Relaxed structures: P-4m2 AlInP2(112) [zincblende (110)] on P-4m2 CdZnTe2(100) [zincblende (110)]

2 cells of AlInP2(112) on 3 of CdZnTe2(100), with [11-1] along [011]; the film is strained by −2.5% and −4.2% in the plane and +2.6% along its normal. The learned potential PET-MAD placed the film on the substrate, for up to three pairs of terminations. DFT then relaxed up to 6 Å on each side of the interface, with the rest of the substrate held and the rest of the film rigid, and the same atoms of each slab alone.

The interface (18 Al, 15 Cd, 18 In, 36 P, 30 Te and 15 Zn atoms), relaxed in r2SCAN+rVV10:
132
Lattice="4.4305 6.3806 0 -8.861 6.3806 0 0 0 53.76" pbc="T T F"
Te -2.219 4.465 7.394
Te 2.211 4.465 7.394
Te -2.219 10.846 7.394
Cd -4.434 5.92 8.113
Cd -0.004 5.92 8.113
Cd -4.434 12.3 8.113
Zn -2.218 3.23 9.7
Zn 2.213 3.23 9.7
Zn -2.218 9.61 9.7
Te -0.003 1.747 9.759
Te -4.434 8.128 9.759
Te -0.003 8.128 9.759
Cd 0 0 11.963
Te -2.215 4.653 11.963
Te 2.215 4.653 11.963
Cd -4.43 6.381 11.963
Cd 0 6.381 11.963
Te -2.215 11.034 11.963
Te 0 1.727 14.179
Zn -2.215 3.19 14.179
Zn 2.215 3.19 14.179
Te -4.431 8.108 14.179
Te 0 8.108 14.179
Zn -2.215 9.571 14.179
Cd 0 0 16.394
Te -2.215 4.653 16.394
Te 2.215 4.653 16.394
Cd -4.43 6.381 16.394
Cd 0 6.381 16.394
Te -2.215 11.034 16.394
Te 0 1.727 18.609
Zn -2.215 3.19 18.609
Zn 2.215 3.19 18.609
Te -4.431 8.108 18.609
Te 0 8.108 18.609
Zn -2.215 9.571 18.609
Cd 0 0 20.824
Te -2.215 4.653 20.824
Te 2.215 4.653 20.824
Cd -4.43 6.381 20.824
Cd 0 6.381 20.824
Te -2.215 11.034 20.824
Zn -2.218 3.124 22.979
Te -0.036 8.132 22.978
Te -4.381 8.167 23.035
Zn -6.705 9.441 22.958
Zn -2.184 9.66 23.06
Te -0.063 1.565 23.194
Cd -0.115 6.196 24.945
Te -2.461 4.759 25.059
Te 1.973 4.45 25.173
Te -6.329 4.853 25.219
Cd -4.524 12.312 25.332
Cd -4.327 6.904 25.58
Te -4.381 9.234 27.193
Zn -2.606 3.437 27.269
Te 0.226 7.676 27.273
Zn -1.487 9.689 27.358
Zn 1.844 3.119 27.58
Te -8.156 6.995 27.948
P 1.04 4.244 29.422
P -3.317 6.891 29.416
In -1.396 3.573 29.453
Al 1.177 6.547 29.548
P -1.331 10.191 29.622
P -1.018 1.001 29.757
In -5.698 6.286 29.78
Al -3.441 9.174 29.76
P -0.048 7.21 31.48
P -4.54 10.379 31.487
In 1.938 3.274 31.587
Al -0.129 9.54 31.597
In -2.426 6.311 31.662
Al 4.341 6.344 31.687
P -2.337 3.828 31.78
P -6.793 7.157 31.832
P 3.245 7.166 33.613
P -1.175 10.393 33.57
Al -1.247 3.123 33.725
Al -5.643 6.354 33.736
In 0.888 6.382 33.681
In -3.533 9.585 33.676
P 0.945 3.892 33.808
P -3.437 7.095 33.819
P -2.276 4.007 35.666
P -6.707 7.198 35.666
Al 2.07 3.154 35.766
Al -2.361 6.344 35.766
In 4.248 6.369 35.765
In -0.183 9.559 35.765
P -0.153 7.069 35.866
P -4.583 10.259 35.866
P 1.041 3.998 37.724
P -3.39 7.189 37.724
In -1.296 3.169 37.824
Al 0.956 6.335 37.824
In -5.727 6.36 37.824
Al -3.474 9.526 37.824
P 3.164 7.06 37.924
P -1.267 10.25 37.924
P -0.073 7.18 39.783
P -4.504 10.37 39.783
In 2.02 3.16 39.882
Al 4.273 6.326 39.883
In -2.41 6.351 39.882
Al -0.158 9.517 39.883
P -2.381 3.861 39.983
P -6.811 7.051 39.983
Al -1.254 3.111 41.91
Al -5.684 6.302 41.91
In 0.932 6.337 41.901
P 3.282 7.149 41.873
In -3.498 9.527 41.901
P -1.149 10.339 41.873
P 0.957 3.845 42.063
P -3.474 7.035 42.063
P -2.312 3.987 43.843
P -6.743 7.177 43.843
Al 2.065 3.131 44.063
Al -2.365 6.321 44.063
In 4.219 6.33 44.112
P -0.147 7.021 44.07
In -0.212 9.521 44.112
P -4.577 10.212 44.07
In -0.981 2.936 45.646
Al 1.278 6.029 45.619
In -5.412 6.126 45.646
Al -3.153 9.22 45.619
P 1.263 3.806 46.184
P -3.167 6.996 46.184
P 3.22 6.973 46.386
P -1.21 10.163 46.386

The strained slab of P-4m2 AlInP2(112) [zincblende (110)] alone (18 Al, 18 In and 36 P atoms), relaxed in r2SCAN+rVV10:
72
Lattice="4.4305 6.3806 0 -8.861 6.3806 0 0 0 30.24" pbc="T T F"
P 1.107 3.984 6.542
P -3.323 7.174 6.541
P 3.398 6.881 6.739
P -1.033 10.072 6.739
In -5.437 6.112 7.25
In -1.007 2.921 7.25
Al 1.309 6.133 7.325
Al -3.121 9.323 7.325
In 2.016 3.189 8.803
In -2.415 6.38 8.803
Al 4.268 6.356 8.878
P -0.061 7.202 8.872
Al -0.162 9.547 8.878
P -4.491 10.392 8.872
P -2.382 3.889 9.083
P -6.812 7.08 9.082
P 3.256 7.189 10.883
P -1.175 10.379 10.883
Al -1.245 3.15 11.028
Al -5.676 6.341 11.028
In 0.919 6.335 11.032
In -3.512 9.525 11.032
P 0.984 3.842 11.056
P -3.446 7.032 11.056
P -2.291 4.004 12.961
P -6.722 7.194 12.961
Al 2.055 3.15 13.06
Al -2.376 6.341 13.06
In 4.232 6.365 13.06
In -0.198 9.555 13.06
P -0.168 7.065 13.161
P -4.599 10.255 13.161
P 1.025 3.995 15.019
P -3.405 7.185 15.019
In -1.312 3.166 15.119
Al 0.941 6.332 15.119
In -5.742 6.356 15.119
Al -3.49 9.522 15.119
P 3.148 7.056 15.219
P -1.282 10.247 15.219
P -0.088 7.176 17.078
P -4.519 10.367 17.078
In 2.005 3.157 17.177
In -2.426 6.347 17.177
Al 4.258 6.323 17.178
Al -0.173 9.513 17.178
P -2.396 3.857 17.278
P -6.826 7.047 17.278
Al -1.269 3.108 19.205
Al -5.699 6.298 19.205
In 0.917 6.333 19.196
P 3.266 7.145 19.168
In -3.513 9.523 19.196
P -1.164 10.336 19.168
P 0.941 3.841 19.358
P -3.489 7.032 19.358
P -2.327 3.983 21.138
P -6.758 7.174 21.138
Al 2.05 3.127 21.358
Al -2.381 6.317 21.358
In 4.203 6.327 21.407
P -0.162 7.018 21.365
In -0.227 9.517 21.407
P -4.593 10.208 21.365
In -0.997 2.932 22.941
Al 1.262 6.026 22.914
In -5.427 6.123 22.941
Al -3.168 9.216 22.914
P 1.248 3.802 23.479
P -3.182 6.993 23.479
P 3.205 6.969 23.681
P -1.226 10.159 23.681
